Relaxed structures: Fm-3m Pt(100) on Pm-3m YMg(100)

9 cells of Pt(100) on 5 of YMg(100), with [01-1] along [012]; the film is strained by +1.8% and +1.8% in the plane and −3.1% along its normal. The learned potential PET-MAD placed the film on the substrate, for up to three pairs of terminations. DFT then relaxed up to 6 Å on each side of the interface, with the rest of the substrate held and the rest of the film rigid, and the same atoms of each slab alone.

The interface (Mg20Pt54Y20), relaxed in r2SCAN+rVV10:
94
Lattice="3.8025 7.6049 0 -7.6049 3.8025 0 0 0 38.4" pbc="T T F"
Mg -1.902 1.901 6.665
Mg -5.704 5.703 6.665
Mg -1.902 5.703 6.665
Mg 1.901 5.703 6.665
Mg -1.902 9.506 6.665
Y -3.805 3.802 8.608
Y -0.002 3.802 8.608
Y -3.805 7.605 8.608
Y -0.002 7.605 8.608
Y 3.8 7.605 8.608
Mg -1.9 1.901 10.519
Mg -5.702 5.703 10.519
Mg -1.9 5.703 10.519
Mg 1.903 5.703 10.519
Mg -1.9 9.506 10.519
Y 0 0 12.393
Y -3.803 3.803 12.393
Y 0 3.803 12.393
Y -3.803 7.605 12.393
Y 0 7.605 12.393
Mg -1.901 1.901 14.294
Mg -5.704 5.704 14.294
Mg -1.901 5.704 14.294
Mg 1.901 5.704 14.294
Mg -1.901 9.506 14.294
Y -0.005 3.877 16.116
Y -3.877 7.6 16.12
Y 0.077 7.61 16.12
Y -3.797 11.33 16.123
Y -3.804 3.805 16.238
Mg -1.731 1.909 17.953
Mg -5.877 5.704 17.958
Mg -1.901 5.875 17.954
Mg -1.893 9.331 17.959
Mg 1.899 5.694 18.188
Y -3.814 3.8 20.178
Y -0.232 4.174 20.168
Y -4.156 7.377 20.163
Y 0.39 7.826 20.17
Y -3.585 11.039 20.163
Pt 1.904 5.691 21.273
Pt -0.841 0.781 22.245
Pt -3.226 1.972 22.239
Pt -5.652 3.212 22.238
Pt -1.984 4.4 22.234
Pt -4.413 5.639 22.234
Pt -0.801 6.788 22.238
Pt 0.805 3.022 22.254
Pt -3.043 8.433 22.262
Pt 0.083 5.017 24.074
Pt 1.188 7.505 24.076
Pt -5.029 7.71 24.081
Pt -3.925 10.207 24.081
Pt -1.278 2.584 24.209
Pt -6.359 5.025 24.213
Pt -2.597 6.346 24.211
Pt -1.236 8.87 24.212
Pt -3.819 3.808 24.297
Pt -0.678 0.633 26.055
Pt -3.173 1.879 26.096
Pt -5.748 3.16 26.097
Pt 0.642 3.179 26.053
Pt -1.891 4.452 26.096
Pt -4.465 5.735 26.097
Pt 1.883 5.708 26.062
Pt -0.645 6.949 26.054
Pt -3.192 8.268 26.054
Pt -1.285 2.539 27.946
Pt -3.82 3.807 27.946
Pt -6.355 5.074 27.946
Pt -0.017 5.074 27.946
Pt -2.552 6.341 27.946
Pt -5.087 7.609 27.946
Pt 1.25 7.609 27.946
Pt -1.285 8.877 27.946
Pt -3.82 10.144 27.946
Pt -0.649 0.639 29.846
Pt -3.184 1.906 29.846
Pt -5.719 3.174 29.846
Pt 0.619 3.174 29.846
Pt -1.916 4.441 29.846
Pt -4.451 5.708 29.846
Pt 1.886 5.708 29.846
Pt -0.649 6.976 29.846
Pt -3.184 8.243 29.846
Pt -1.282 2.542 31.7
Pt -3.817 3.809 31.7
Pt -6.352 5.077 31.7
Pt -0.014 5.077 31.7
Pt -2.549 6.344 31.7
Pt -5.084 7.612 31.7
Pt 1.253 7.612 31.7
Pt -1.282 8.879 31.7
Pt -3.817 10.146 31.7

The strained slab of Fm-3m Pt(100) alone (Pt54), relaxed in r2SCAN+rVV10:
54
Lattice="3.8025 7.6049 0 -7.6049 3.8025 0 0 0 23.04" pbc="T T F"
Pt -0.65 0.639 6.83
Pt -3.186 1.906 6.83
Pt -5.721 3.174 6.83
Pt 0.617 3.173 6.83
Pt -1.918 4.441 6.83
Pt -4.454 5.708 6.83
Pt 1.884 5.709 6.83
Pt -0.651 6.976 6.83
Pt -3.186 8.243 6.83
Pt -1.284 2.54 8.696
Pt -3.82 3.807 8.696
Pt -6.355 5.075 8.696
Pt -0.017 5.075 8.695
Pt -2.552 6.342 8.695
Pt -5.087 7.61 8.695
Pt 1.25 7.61 8.695
Pt -1.285 8.877 8.695
Pt -3.82 10.145 8.696
Pt -0.652 0.638 10.586
Pt -3.187 1.905 10.586
Pt -5.722 3.172 10.586
Pt 0.615 3.173 10.586
Pt -1.92 4.44 10.586
Pt -4.455 5.708 10.586
Pt 1.883 5.708 10.586
Pt -0.652 6.975 10.586
Pt -3.187 8.242 10.586
Pt -1.286 2.538 12.47
Pt -3.821 3.806 12.47
Pt -6.356 5.074 12.47
Pt -0.019 5.073 12.47
Pt -2.554 6.341 12.47
Pt -5.089 7.609 12.47
Pt 1.249 7.608 12.47
Pt -1.286 8.876 12.47
Pt -3.821 10.143 12.47
Pt -0.651 0.638 14.37
Pt -3.186 1.905 14.37
Pt -5.721 3.173 14.37
Pt 0.617 3.173 14.37
Pt -1.918 4.441 14.37
Pt -4.453 5.708 14.37
Pt 1.885 5.708 14.37
Pt -0.65 6.975 14.37
Pt -3.186 8.243 14.37
Pt -1.284 2.541 16.224
Pt -3.819 3.809 16.224
Pt -6.353 5.076 16.224
Pt -0.016 5.076 16.224
Pt -2.551 6.344 16.224
Pt -5.086 7.611 16.224
Pt 1.252 7.611 16.224
Pt -1.284 8.879 16.224
Pt -3.819 10.146 16.224

The interface (Mg20Pt54Y20), relaxed in r2SCAN+rVV10:
94
Lattice="3.8025 7.6049 0 -7.6049 3.8025 0 0 0 38.4" pbc="T T F"
Y -0.003 0.002 7.246
Y -3.805 3.805 7.246
Y -0.003 3.804 7.246
Y -3.805 7.607 7.246
Y -0.003 7.607 7.246
Mg -1.902 1.904 9.073
Mg -5.704 5.707 9.073
Mg -1.902 5.707 9.073
Mg 1.901 5.707 9.073
Mg -1.902 9.509 9.073
Y -0.004 0.003 10.97
Y -3.807 3.805 10.97
Y -0.004 3.805 10.97
Y -3.807 7.607 10.97
Y -0.004 7.607 10.97
Mg -1.901 1.901 12.863
Mg -5.704 5.704 12.863
Mg -1.901 5.704 12.863
Mg 1.901 5.704 12.863
Mg -1.901 9.506 12.863
Y 0 0 14.764
Y -3.803 3.803 14.764
Y 0 3.803 14.764
Y -3.803 7.605 14.764
Y 0 7.605 14.764
Mg -2.008 1.766 16.743
Mg -5.596 5.608 16.727
Mg -2.019 5.831 16.726
Mg 2.015 5.797 16.707
Mg -1.952 9.486 16.943
Y -0.02 3.817 17.686
Y -4.295 4.125 19.241
Y -3.423 7.168 19.233
Y 0.28 7.966 19.169
Y 3.321 7.09 19.301
Mg 0.844 1.995 19.937
Mg -1.8 2.816 19.924
Mg 1.68 4.622 20.018
Mg -0.964 5.479 19.995
Mg -1.963 9.452 20.185
Pt -1.21 1.053 21.588
Pt -3.74 2.316 21.556
Pt -6.258 3.86 21.572
Pt -2.776 4.874 21.575
Pt -4.964 6.375 21.576
Pt 1.087 6.474 21.562
Pt -1.47 7.439 21.577
Pt -3.964 8.934 21.594
Pt -0.087 3.71 21.691
Pt 0.582 1.825 23.613
Pt -1.986 3.092 23.614
Pt -4.507 4.365 23.635
Pt 1.835 4.385 23.598
Pt -0.711 5.646 23.598
Pt -3.232 6.9 23.627
Pt 3.101 6.901 23.629
Pt 0.566 8.177 23.634
Pt -1.962 9.444 23.559
Pt -1.331 1.209 25.519
Pt -3.882 2.463 25.516
Pt -6.404 3.723 25.513
Pt -0.07 3.738 25.509
Pt -2.594 5 25.521
Pt -5.149 6.278 25.517
Pt 1.194 6.259 25.518
Pt -1.341 7.546 25.509
Pt -3.862 8.807 25.506
Pt 0.564 1.833 27.386
Pt -1.971 3.101 27.386
Pt -4.506 4.368 27.386
Pt 1.831 4.368 27.386
Pt -0.703 5.636 27.386
Pt -3.239 6.903 27.386
Pt 3.099 6.903 27.386
Pt 0.564 8.171 27.386
Pt -1.971 9.438 27.386
Pt -1.335 1.2 29.286
Pt -3.87 2.468 29.286
Pt -6.405 3.735 29.286
Pt -0.068 3.735 29.286
Pt -2.603 5.003 29.286
Pt -5.138 6.27 29.286
Pt 1.2 6.27 29.286
Pt -1.335 7.538 29.286
Pt -3.87 8.805 29.286
Pt 0.567 1.836 31.14
Pt -1.968 3.103 31.14
Pt -4.503 4.371 31.14
Pt 1.834 4.371 31.14
Pt -0.701 5.638 31.14
Pt -3.236 6.906 31.14
Pt 3.102 6.906 31.14
Pt 0.567 8.173 31.14
Pt -1.968 9.441 31.14
